Relaxed structures from a DFT study of interstitial Hf near the interface of monoclinic HfO2(001) on amorphous SiO2

They can include metastable forms and reference structures, such as a clean host or a free molecule. Learned potentials proposed many of the starting structures, and made any amorphous part.

A periodic cell (Hf51O178Si39, charge +1, net moment 1 μB), relaxed in r2SCAN:
268
Lattice="11.4649 0 0 0.1224 11.5557 0 0 0 26.6217" pbc="T T T"
O 0.882 6.716 0.015
O 2.762 8.507 0.027
O 10.59 1.951 0.133
O 7.884 8.907 0.114
O 3.459 11.319 0.08
O 0.612 4.126 0.269
O 6.229 4.203 0.373
O 2.885 2.321 0.535
O 9.635 5.376 0.474
O 0.549 9.344 0.54
O 5.316 7.047 0.632
O 7.498 0.182 0.745
Hf 5.718 11.392 0.754
Hf 3.463 6.754 0.977
Hf 9.922 9.081 1.016
Hf 0.856 2.261 1.298
Hf 7.844 4.487 1.286
Hf 9.188 0.813 1.432
Hf 4.802 3.193 1.437
Hf 2.413 10.092 1.522
Hf 6.765 7.937 1.609
Hf 11.491 5.571 1.701
O 1.224 0.305 1.775
O 8.35 2.674 1.834
O 3.667 4.896 1.772
O 5.831 9.672 1.88
O 10.593 7.395 2.017
O 5.488 1.431 2.412
O 7.73 6.181 2.448
O 10.15 10.69 2.436
O 3.295 8.315 2.502
O 0.89 3.774 2.675
O 1.702 6.284 2.711
O 8.543 8.686 2.71
O 10.85 1.728 2.759
O 3.867 10.945 2.766
O 6.328 3.997 2.864
O 3.548 2.849 3.25
O 10.237 5.096 3.234
O 8.19 0.572 3.325
O 1.283 9.729 3.26
O 5.848 7.537 3.434
Hf 7.16 2.276 3.737
Hf 2.622 4.606 3.715
Hf 9.442 7.01 3.728
Hf 4.844 9.33 3.745
Hf 0.353 11.54 3.676
Hf 3.98 1.035 4.053
Hf 1.761 7.924 4.123
Hf 8.661 10.307 4.115
Hf 10.867 3.322 4.222
Hf 6.312 5.674 4.19
O 1.945 0.784 4.414
O 8.863 3.026 4.537
O 4.324 5.365 4.49
O 6.644 10.02 4.451
O 11.219 7.533 4.551
O 5.874 1.3 5.061
O 8.211 5.931 5.121
O 3.637 8.236 5.129
O 10.558 10.544 5.057
O 1.332 3.626 5.157
O 4.37 10.712 5.345
O 11.158 1.465 5.353
O 6.608 3.773 5.414
O 2.053 6.072 5.377
O 8.947 8.386 5.367
O 3.605 2.019 5.923
O 1.36 8.956 5.903
O 8.277 11.276 5.944
O 10.499 4.386 5.975
O 5.945 6.598 6.045
Hf 1.603 1.726 6.316
Hf 6.272 10.947 6.315
Hf 8.478 4.044 6.38
Hf 3.921 6.341 6.381
Hf 10.852 8.605 6.351
Hf 9.905 0.4 6.732
Hf 5.323 2.737 6.743
Hf 3.105 9.637 6.744
Hf 0.783 5.05 6.813
Hf 7.695 7.335 6.808
O 2.136 11.423 7.039
O 8.974 2.224 7.143
O 4.365 4.523 7.144
O 6.712 9.109 7.1
O 11.324 6.848 7.237
O 10.883 10.253 7.649
O 6.212 1.027 7.673
O 1.657 3.332 7.737
O 8.575 5.639 7.781
O 4.004 7.941 7.755
O 4.775 10.503 7.933
O 0.104 1.27 7.957
O 7.018 3.608 8.013
O 2.442 5.904 8.033
O 9.348 8.177 8.027
O 8.834 0.067 8.531
O 2.001 9.277 8.499
O 4.283 2.42 8.556
O 11.155 4.693 8.629
O 6.662 7.018 8.683
Hf 7.914 1.856 8.925
Hf 1.089 11.094 8.889
Hf 3.322 4.194 8.992
Hf 5.662 8.793 8.952
Hf 10.23 6.502 9.08
Hf 4.705 0.58 9.302
Hf 0.164 2.877 9.39
Hf 9.38 9.809 9.369
Hf 7.096 5.192 9.46
Hf 2.492 7.543 9.464
O 2.706 0.234 9.67
O 7.389 9.523 9.723
O 9.64 2.422 9.877
O 5.091 4.875 9.868
O 0.531 7.082 9.926
O 11.264 10.11 10.21
O 6.595 0.821 10.265
O 2.029 3.159 10.316
O 8.967 5.373 10.418
O 4.43 7.718 10.39
O 0.46 0.974 10.548
O 7.335 3.277 10.549
O 5.136 10.217 10.519
O 2.827 5.59 10.643
O 9.69 7.912 10.717
O 4.318 1.597 11.081
O 2.114 8.829 11.106
O 8.97 10.932 11.144
O 11.256 3.85 11.269
Hf 2.311 1.192 11.54
O 6.709 6.09 11.514
Hf 9.217 3.602 11.608
Hf 4.702 5.902 11.646
Hf 7.061 10.439 11.614
Hf 0.116 8.238 11.716
Hf 6.132 2.174 11.809
Hf 10.753 11.519 11.839
Hf 3.858 9.451 11.911
Hf 1.556 4.575 12.048
Hf 8.41 6.999 12.367
O 7.52 8.728 12.361
O 3.031 11.127 12.361
O 5.003 3.835 12.495
O 1.463 6.874 12.586
O 11.008 9.819 12.717
O 9.641 1.641 12.798
O 7.216 0.646 12.889
O 2.535 2.869 12.852
O 4.013 7.694 13.007
O 0.705 0.654 13.139
O 7.606 3.052 13.061
O 9.358 4.91 13.1
O 5.462 10.484 13.099
O 10.476 7.053 13.162
O 3.283 5.381 13.285
Si 3.993 3.072 13.547
O 4.778 1.57 13.612
Si 2.716 6.877 13.606
Si 8.254 1.685 13.658
O 0.481 4.77 13.67
Si 10.589 5.571 13.942
Si 5.035 0.023 14.256
O 8.046 6.879 14.336
O 1.608 9.827 14.269
Si 0.843 11.296 14.465
O 10.792 11.043 15.039
O 3.865 3.487 15.057
O 2.303 7.408 15.083
O 3.935 11.005 15.104
O 8.214 1.661 15.28
O 6.143 0.238 15.399
O 8.952 9.105 15.412
O 10.402 5.396 15.541
Si 1.598 8.801 15.54
O 1.533 0.427 15.709
Si 8.211 7.673 15.711
O 11.504 8.643 15.922
Si 10.318 9.768 15.936
Si 6.893 1.387 16.235
Si 2.898 11.124 16.321
O 6.008 2.751 16.409
O 6.756 7.9 16.356
Si 4.615 3.595 16.468
O 4.777 5.182 16.714
O 2.409 9.608 16.706
O 9.025 6.95 16.948
Si 10.239 5.891 17.067
O 10.104 10.284 17.436
O 3.557 3.006 17.526
O 3.409 0.343 17.579
O 0.145 6.593 17.573
O 4.579 7.719 17.643
O 7.196 0.797 17.709
Si 6.092 8.325 17.748
Si 4.207 6.153 17.885
O 6.311 9.91 17.876
O 2.629 6.004 18.094
O 9.976 4.729 18.212
Si 3.068 1.728 18.361
O 1.483 1.773 18.645
Si 7.019 11.096 18.717
Si 1.208 6.35 18.756
Si 10.031 10.575 19.005
O 6.696 7.66 19.12
O 4.997 5.631 19.202
O 10.739 0.364 19.315
O 8.451 10.701 19.387
O 3.936 1.766 19.708
Si 10.697 4.384 19.653
O 0.678 5.118 19.663
O 1.326 7.663 19.676
Si 0.348 1.471 19.763
O 10.755 9.38 19.833
O 10.94 2.816 19.939
O 5.924 11.411 19.864
Si 6.165 6.41 19.99
O 7.387 5.425 20.323
O 1.838 10.087 20.431
Si 0.709 8.912 20.462
Si 4.802 0.818 20.676
O 9.831 4.918 20.925
O 1.138 0.962 21.11
O 5.457 6.832 21.407
O 3.661 0.018 21.549
O 5.825 1.761 21.49
Si 2.185 11.234 21.534
Si 8.357 5.024 21.552
O 0.453 8.537 22.029
O 7.863 3.561 22.128
O 5.381 4.223 22.137
Si 6.373 2.96 22.393
Si 5.104 5.765 22.553
O 8.244 6.196 22.697
Si 0.912 3.583 22.942
O 1.696 10.635 22.989
O 3.601 5.753 23.131
Si 0.676 9.403 23.37
O 6.286 2.309 23.894
O 5.936 6.116 23.889
Si 7.398 6.757 23.98
O 10.75 9.951 23.959
O 2.222 3.881 24.179
O 7.234 8.348 24.174
O 10.195 0.858 24.39
O 11.407 3.147 24.41
Si 3.499 4.864 24.486
O 1.22 8.417 24.55
O 3.706 1.471 24.645
O 10.575 5.778 24.629
O 8.29 10.617 24.575
Si 9.835 10.925 24.849
Si 5.079 2.329 24.949
O 4.647 3.893 24.989
Si 11.193 1.773 25.233
Hf 0.834 5.089 25.212
Si 7.296 9.544 25.287
O 8.047 6.192 25.357
O 1.219 1.165 25.645
O 2.939 5.779 25.686
O 5.935 10.282 25.705
Si 9.61 6.364 25.758
Si 2.841 1.134 25.986
O 10.064 7.879 26.016
Si 1.219 8.258 26.153
O 5.402 1.799 26.448
O 10.012 10.868 26.469

A periodic cell (Hf51O178Si39, charge +3, net moment 1 μB), relaxed in r2SCAN:
268
Lattice="11.4649 0 0 0.1224 11.5557 0 0 0 26.6217" pbc="T T T"
O 3.02 8.628 0.004
O 10.39 1.833 0.14
O 0.452 4.144 0.103
O 1.226 6.792 0.214
O 3.672 11.279 0.168
O 0.707 9.377 0.368
O 7.297 0.322 0.564
O 9.585 5.298 0.622
O 2.774 2.472 0.762
O 5.519 6.797 0.826
Hf 3.589 6.776 0.964
Hf 7.654 4.581 1.138
Hf 10.268 9.148 1.138
Hf 5.579 11.54 1.086
Hf 0.739 2.254 1.214
Hf 8.995 0.835 1.379
Hf 6.874 8.079 1.4
Hf 2.481 10.124 1.545
Hf 4.479 3.235 1.612
O 1.231 0.334 1.718
O 8.225 2.799 1.718
Hf 0.167 5.6 1.653
O 3.58 4.969 1.877
O 5.866 9.725 1.872
O 10.754 7.416 2.026
O 5.429 1.5 2.424
O 7.79 6.199 2.363
O 10.122 10.799 2.406
O 3.303 8.384 2.523
O 0.936 3.79 2.585
O 8.606 8.744 2.555
O 10.81 1.779 2.734
O 6.242 4.114 2.687
O 3.954 11.003 2.771
O 1.677 6.312 2.861
O 8.056 0.624 3.239
O 1.222 9.76 3.183
O 10.371 5.183 3.265
O 3.591 2.92 3.4
O 5.962 7.633 3.358
Hf 0.216 0.064 3.661
Hf 7.14 2.414 3.712
Hf 9.473 7.02 3.682
Hf 2.575 4.703 3.83
Hf 4.885 9.313 3.767
Hf 6.314 5.789 4.131
Hf 1.752 7.987 4.144
Hf 8.65 10.35 4.104
Hf 3.963 1.041 4.182
Hf 10.879 3.388 4.183
O 1.946 0.794 4.421
O 6.656 10.07 4.443
O 8.864 3.083 4.462
O 4.33 5.461 4.475
O 11.214 7.604 4.555
O 5.89 1.379 5.048
O 10.554 10.604 5.012
O 8.227 5.981 5.064
O 3.651 8.283 5.137
O 1.319 3.663 5.157
O 11.163 1.51 5.333
O 6.606 3.836 5.329
O 8.938 8.45 5.302
O 2.068 6.118 5.438
O 4.394 10.755 5.356
O 1.362 9.023 5.899
O 8.288 11.338 5.895
O 3.599 2.026 5.986
O 10.5 4.405 5.969
O 5.964 6.677 5.991
Hf 10.847 8.649 6.347
Hf 6.295 10.989 6.333
Hf 1.576 1.762 6.352
Hf 8.485 4.095 6.353
Hf 3.947 6.385 6.406
Hf 9.91 0.45 6.726
Hf 5.346 2.789 6.754
Hf 0.771 5.091 6.849
Hf 7.71 7.383 6.789
Hf 3.113 9.678 6.773
O 2.142 11.462 7.046
O 8.962 2.267 7.107
O 4.39 4.566 7.14
O 6.738 9.161 7.095
O 11.333 6.895 7.234
O 10.89 10.302 7.629
O 6.224 1.066 7.663
O 1.665 3.362 7.748
O 8.585 5.68 7.741
O 4.019 7.979 7.76
O 4.792 10.538 7.937
O 0.103 1.309 7.954
O 7.02 3.652 7.98
O 9.353 8.221 8.002
O 2.462 5.928 8.059
O 8.827 0.101 8.505
O 2.017 9.311 8.51
O 4.319 2.467 8.566
O 11.165 4.731 8.635
O 6.666 7.045 8.65
Hf 7.921 1.895 8.921
Hf 1.101 11.129 8.901
Hf 3.34 4.227 9.017
Hf 5.677 8.826 8.963
Hf 10.235 6.544 9.089
Hf 4.714 0.618 9.314
Hf 0.176 2.912 9.413
Hf 9.394 9.849 9.368
Hf 7.107 5.231 9.458
Hf 2.508 7.568 9.486
O 2.719 0.276 9.671
O 7.408 9.54 9.726
O 9.649 2.457 9.858
O 5.11 4.897 9.885
O 0.545 7.103 9.928
O 11.279 10.14 10.2
O 6.611 0.858 10.26
O 2.051 3.19 10.334
O 8.982 5.386 10.383
O 4.455 7.748 10.394
O 7.342 3.31 10.544
O 5.152 10.247 10.52
O 0.477 1.007 10.559
O 2.855 5.617 10.67
O 9.705 7.934 10.712
O 4.336 1.627 11.095
O 2.132 8.835 11.124
O 8.994 10.967 11.131
O 11.269 3.873 11.271
O 6.733 6.125 11.514
Hf 2.333 1.213 11.564
Hf 9.228 3.631 11.603
Hf 7.081 10.472 11.612
Hf 4.728 5.911 11.676
Hf 0.134 8.242 11.729
Hf 6.149 2.204 11.826
Hf 10.78 11.534 11.85
Hf 3.888 9.458 11.921
Hf 1.582 4.583 12.072
Hf 8.415 7.038 12.411
O 7.553 8.774 12.381
O 3.053 11.135 12.351
O 5.032 3.854 12.557
O 1.48 6.871 12.605
O 11.029 9.828 12.714
O 9.673 1.657 12.786
O 7.238 0.664 12.886
O 2.567 2.88 12.892
O 4.035 7.679 13.002
O 7.643 3.063 13.068
O 9.355 4.955 13.086
O 5.486 10.495 13.093
O 0.738 0.654 13.159
O 10.487 7.08 13.179
O 3.298 5.368 13.325
O 4.811 1.578 13.637
Si 4.018 3.086 13.614
Si 2.739 6.87 13.621
Si 8.291 1.69 13.653
O 0.476 4.768 13.668
Si 10.597 5.588 13.937
Si 5.074 0.025 14.262
O 1.647 9.817 14.28
O 8.034 6.918 14.377
Si 0.887 11.29 14.482
O 10.836 11.021 15.048
O 2.346 7.395 15.1
O 3.976 10.992 15.105
O 3.893 3.427 15.157
O 8.275 1.622 15.275
O 6.188 0.208 15.408
O 10.413 5.405 15.532
Si 1.636 8.784 15.547
O 8.981 9.095 15.499
O 1.583 0.406 15.738
Si 8.221 7.669 15.777
O 11.544 8.609 15.924
Si 10.374 9.748 15.952
Si 6.966 1.341 16.238
Si 2.949 11.09 16.328
O 6.108 2.716 16.425
Si 4.707 3.534 16.542
O 6.787 7.928 16.463
O 2.451 9.581 16.717
O 4.856 5.12 16.807
O 9.019 6.891 16.992
Si 10.245 5.843 17.069
O 10.234 10.292 17.454
O 3.503 0.261 17.604
O 0.127 6.561 17.621
O 7.261 0.73 17.716
O 3.774 2.903 17.706
O 4.583 7.67 17.692
Si 6.084 8.293 17.848
Si 4.212 6.103 17.929
O 2.624 5.924 18.046
O 6.268 9.886 18.037
O 10.018 4.612 18.152
Si 3.178 1.61 18.434
O 1.586 1.683 18.658
Si 1.222 6.252 18.754
Si 7.114 11.056 18.753
Si 10.123 10.478 19.026
O 6.647 7.624 19.239
O 4.915 5.621 19.311
O 8.545 10.627 19.39
O 10.889 0.201 19.453
Si 10.73 4.25 19.587
O 0.697 5.005 19.644
O 1.384 7.524 19.737
Si 0.455 1.383 19.77
O 10.778 9.218 19.82
O 3.904 1.498 19.893
O 11.014 2.693 19.904
O 6.152 11.468 20.014
Si 6.121 6.353 20.084
O 7.35 5.349 20.331
O 1.834 9.967 20.44
Si 0.71 8.76 20.477
Si 4.905 0.684 20.819
O 9.806 4.706 20.841
O 1.323 0.932 21.129
Si 8.334 4.745 21.45
O 5.461 6.718 21.549
Si 2.14 11.096 21.532
O 3.91 11.185 21.7
O 7.768 3.264 21.895
O 5.644 1.525 21.971
O 5.29 4.091 22.065
O 0.442 8.442 22.057
Si 6.307 2.907 22.485
Si 5.013 5.593 22.611
O 8.314 5.706 22.769
O 1.634 10.563 22.994
O 3.505 5.623 23.155
Si 0.669 9.268 23.414
Si 4.314 10.58 23.456
O 7.436 7.97 23.813
O 5.78 10.053 23.831
O 5.935 5.771 23.947
Si 7.43 6.372 23.937
O 3.818 0.446 24.09
O 6.425 2.812 24.128
O 10.772 9.769 24.098
O 8.243 10.418 24.317
O 10.068 0.703 24.373
O 1.561 4.571 24.396
O 10.786 3.234 24.532
O 1.382 8.344 24.538
Si 3.106 4.966 24.581
Si 7.067 9.341 24.608
Si 9.722 10.758 24.823
O 3.934 3.49 24.854
O 10.727 5.852 24.985
Si 0.151 4.494 25.148
Si 10.912 1.774 25.203
Si 5.475 3.094 25.379
O 8.037 5.901 25.399
O 1.039 1.466 25.531
Hf 3.055 1.296 25.697
O 3.48 5.887 25.805
Si 9.52 6.316 25.966
Si 1.519 8.217 26.136
O 6.832 9.035 26.166
O 5.055 1.791 26.302
O 9.476 7.874 26.355
O 9.768 10.719 26.454
O 6.018 4.03 26.593

A periodic cell (Hf51O178Si39, charge +4), relaxed in r2SCAN:
268
Lattice="11.4649 0 0 0.1224 11.5557 0 0 0 26.6217" pbc="T T T"
O 8.003 8.637 0.033
O 3.305 8.726 0.042
Si 4.909 8.789 0.008
O 0.556 4.116 0.068
O 3.685 11.181 0.112
O 10.352 1.921 0.166
O 1.17 6.803 0.247
O 6.193 4.173 0.292
O 9.68 5.346 0.452
O 5.33 7.273 0.494
O 0.617 9.295 0.509
O 2.809 2.434 0.623
O 7.344 0.06 0.746
Hf 5.435 0.123 1.049
Hf 3.152 6.724 0.996
Hf 9.93 9.113 1.1
Hf 0.757 2.23 1.192
Hf 7.801 4.424 1.231
Hf 9.06 0.769 1.436
Hf 4.676 3.318 1.387
O 5.598 9.554 1.361
Hf 2.371 10.103 1.517
Hf 11.512 5.524 1.637
O 1.248 0.315 1.696
Hf 6.906 7.833 1.735
O 8.253 2.625 1.809
O 3.727 5.017 1.833
O 10.55 7.377 1.967
O 5.478 1.563 2.402
O 7.752 6.142 2.378
O 10.116 10.664 2.425
O 3.208 8.362 2.533
O 0.882 3.768 2.558
O 10.819 1.705 2.724
O 1.686 6.271 2.72
O 8.511 8.701 2.696
O 4.025 11.006 2.705
O 6.331 4.041 2.818
O 10.274 5.108 3.208
O 8.14 0.579 3.322
O 3.577 2.914 3.26
O 1.278 9.783 3.258
O 5.82 7.559 3.373
Hf 0.214 0.025 3.697
Hf 7.157 2.34 3.766
Hf 2.592 4.627 3.765
Hf 9.486 6.978 3.761
Hf 4.753 9.328 3.784
Hf 3.939 1.105 4.118
Hf 10.869 3.324 4.205
Hf 6.275 5.648 4.242
Hf 1.739 7.944 4.167
Hf 8.629 10.325 4.17
O 6.58 10.045 4.3
O 1.937 0.799 4.39
O 8.864 3.058 4.503
O 4.301 5.374 4.514
O 11.212 7.552 4.535
O 5.857 1.331 5.043
O 10.543 10.591 5.046
O 1.32 3.644 5.116
O 8.201 5.953 5.082
O 3.635 8.264 5.137
O 11.155 1.492 5.336
O 8.942 8.412 5.337
O 4.335 10.732 5.324
O 6.603 3.806 5.39
O 2.042 6.107 5.378
O 3.583 2.047 5.933
O 10.495 4.404 5.94
O 1.341 8.98 5.896
O 8.234 11.269 5.935
O 5.929 6.62 6.029
Hf 6.222 10.977 6.324
Hf 1.569 1.75 6.355
Hf 8.486 4.067 6.4
Hf 3.9 6.355 6.428
Hf 10.828 8.636 6.384
Hf 9.885 0.426 6.764
Hf 5.319 2.765 6.788
Hf 0.758 5.078 6.846
Hf 7.678 7.366 6.828
Hf 3.077 9.666 6.796
O 6.673 9.133 7.043
O 2.12 11.454 7.034
O 8.952 2.241 7.117
O 4.372 4.549 7.153
O 11.312 6.879 7.225
O 10.872 10.272 7.646
O 6.19 1.027 7.658
O 1.64 3.346 7.723
O 8.564 5.658 7.755
O 3.985 7.959 7.76
O 0.076 1.288 7.947
O 4.753 10.523 7.92
O 7.005 3.619 8.001
O 2.43 5.912 8.032
O 9.328 8.204 8.002
O 8.823 0.094 8.519
O 1.98 9.304 8.504
O 4.277 2.445 8.553
O 11.14 4.718 8.611
O 6.66 7.049 8.665
Hf 1.073 11.127 8.922
Hf 7.902 1.879 8.952
Hf 3.318 4.222 9.026
Hf 5.648 8.819 8.971
Hf 10.213 6.534 9.104
Hf 4.683 0.602 9.334
Hf 0.146 2.906 9.42
Hf 9.37 9.825 9.403
Hf 7.084 5.218 9.49
Hf 2.486 7.565 9.507
O 2.687 0.274 9.664
O 7.37 9.568 9.694
O 9.624 2.451 9.862
O 5.083 4.892 9.873
O 0.523 7.092 9.928
O 11.264 10.147 10.215
O 6.584 0.861 10.263
O 2.025 3.195 10.315
O 8.969 5.397 10.396
O 4.441 7.752 10.385
O 5.121 10.253 10.513
O 0.446 1.012 10.557
O 7.329 3.309 10.553
O 2.832 5.632 10.648
O 9.683 7.963 10.679
O 4.305 1.63 11.081
O 2.12 8.842 11.109
O 8.965 10.965 11.135
O 11.246 3.871 11.258
O 6.707 6.105 11.495
Hf 2.297 1.225 11.574
Hf 9.208 3.623 11.632
Hf 7.05 10.486 11.621
Hf 4.699 5.917 11.682
Hf 0.113 8.265 11.73
Hf 6.119 2.208 11.838
Hf 3.872 9.474 11.936
Hf 10.747 11.55 11.873
Hf 1.557 4.603 12.067
O 7.49 8.761 12.328
O 3.018 11.143 12.334
Hf 8.384 7.035 12.4
O 4.997 3.87 12.515
O 1.46 6.899 12.603
O 10.985 9.835 12.715
O 9.634 1.679 12.797
O 7.218 0.679 12.888
O 2.538 2.9 12.867
O 4.023 7.684 12.988
O 7.603 3.081 13.069
O 9.34 4.95 13.095
O 10.458 7.083 13.115
O 5.458 10.53 13.091
O 0.71 0.671 13.151
O 3.268 5.391 13.298
O 4.779 1.606 13.615
Si 3.99 3.112 13.591
O 0.452 4.779 13.643
Si 2.718 6.895 13.623
Si 8.251 1.716 13.679
Si 10.584 5.616 13.922
Si 5.045 0.058 14.275
O 8.01 6.917 14.333
O 1.622 9.855 14.267
Si 0.862 11.323 14.496
O 10.809 11.049 15.047
O 3.872 3.513 15.102
O 2.339 7.443 15.09
O 3.937 11.023 15.089
O 8.222 1.686 15.293
O 6.154 0.274 15.408
O 8.978 9.086 15.422
O 10.451 5.518 15.511
Si 1.623 8.832 15.549
O 1.56 0.46 15.725
Si 8.186 7.687 15.735
O 11.53 8.644 15.904
Si 10.34 9.762 15.944
Si 6.904 1.416 16.265
Si 2.929 11.156 16.337
O 6.027 2.783 16.426
O 6.736 7.962 16.357
Si 4.634 3.625 16.518
O 2.422 9.645 16.714
O 4.792 5.213 16.765
O 8.946 6.896 16.956
Si 10.221 5.912 17.055
O 10.138 10.265 17.445
O 3.496 0.363 17.57
O 3.601 3.023 17.593
O 4.552 7.776 17.61
O 7.206 0.817 17.733
O 11.498 6.695 17.669
Si 6.064 8.368 17.754
Si 4.152 6.223 17.87
O 6.3 9.949 17.899
O 2.559 6.107 17.963
O 10.046 4.619 18.055
Si 3.144 1.717 18.406
O 1.561 1.687 18.686
Si 1.182 6.361 18.747
Si 7.043 11.11 18.741
Si 10.053 10.528 19.018
O 6.635 7.685 19.134
O 4.831 5.744 19.265
O 10.817 0.269 19.369
O 8.478 10.696 19.389
Si 10.765 4.289 19.495
O 0.739 5.027 19.549
Si 0.4 1.411 19.778
O 4.006 1.741 19.764
O 1.319 7.587 19.787
O 10.727 9.297 19.843
O 10.979 2.746 19.876
O 5.995 11.421 19.934
Si 6.102 6.421 19.98
O 7.314 5.369 20.149
Si 0.671 8.861 20.499
O 1.781 10.055 20.495
Si 4.817 0.76 20.745
O 9.839 4.862 20.695
O 1.164 0.975 21.176
Si 8.362 4.888 21.268
O 5.542 6.787 21.485
Si 2.174 11.217 21.554
O 3.779 11.476 21.553
O 5.767 1.633 21.723
O 7.873 3.432 21.845
O 5.375 4.177 22.091
O 0.396 8.545 22.09
Si 6.412 2.953 22.335
O 8.365 5.987 22.487
Si 5.128 5.694 22.59
O 1.681 10.658 23.06
O 3.636 5.761 23.191
Si 0.657 9.424 23.397
Si 7.585 6.513 23.768
O 6.094 5.954 23.887
O 6.496 2.647 23.97
O 7.605 8.114 23.963
O 10.706 9.934 24.033
O 4.026 1.449 24.142
O 9.856 0.825 24.399
O 1.851 4.307 24.384
O 10.94 3.162 24.468
Si 3.297 5.025 24.585
O 1.238 8.463 24.61
O 8.124 10.485 24.645
Si 5.138 2.457 24.78
O 11.047 5.693 24.771
Si 9.681 10.858 24.844
O 4.319 3.831 25.01
Si 0.414 4.337 25.056
O 8.363 6.016 25.119
Si 10.846 1.759 25.221
Si 7.392 9.152 25.161
O 5.779 9.392 25.412
O 0.916 1.275 25.579
Hf 2.909 1.145 25.699
Si 9.832 6.206 25.688
O 3.332 6.021 25.816
O 10.412 7.768 25.954
Si 0.623 8.079 26.029
O 5.164 1.775 26.332
O 9.907 10.787 26.47
